Relaxed crystal structures

K2Mg2Te3 (I-4m2), relaxed in r2SCAN+rVV10:
{"group": "I-4m2", "cell": {"a": 4.684, "c": 21.949}, "sites": [["Te", "2a", 0, 0, 0], ["Mg", "4f", 0, 0.5, 0.0691], ["K", "4e", 0, 0, 0.1929], ["Te", "4e", 0, 0, 0.356]]}

K2Be3Te4 (C222), relaxed in r2SCAN+rVV10:
{"group": "C222", "cell": {"a": 5.797, "b": 14.389, "c": 5.801}, "sites": [["Be", "2b", 0, 0.5, 0], ["Be", "2c", 0.5, 0, 0.5], ["Be", "2d", 0, 0, 0.5], ["K", "4k", 0.25, 0.25, 0.7453], ["Te", "8l", 0.253, 0.0984, 0.2524]]}
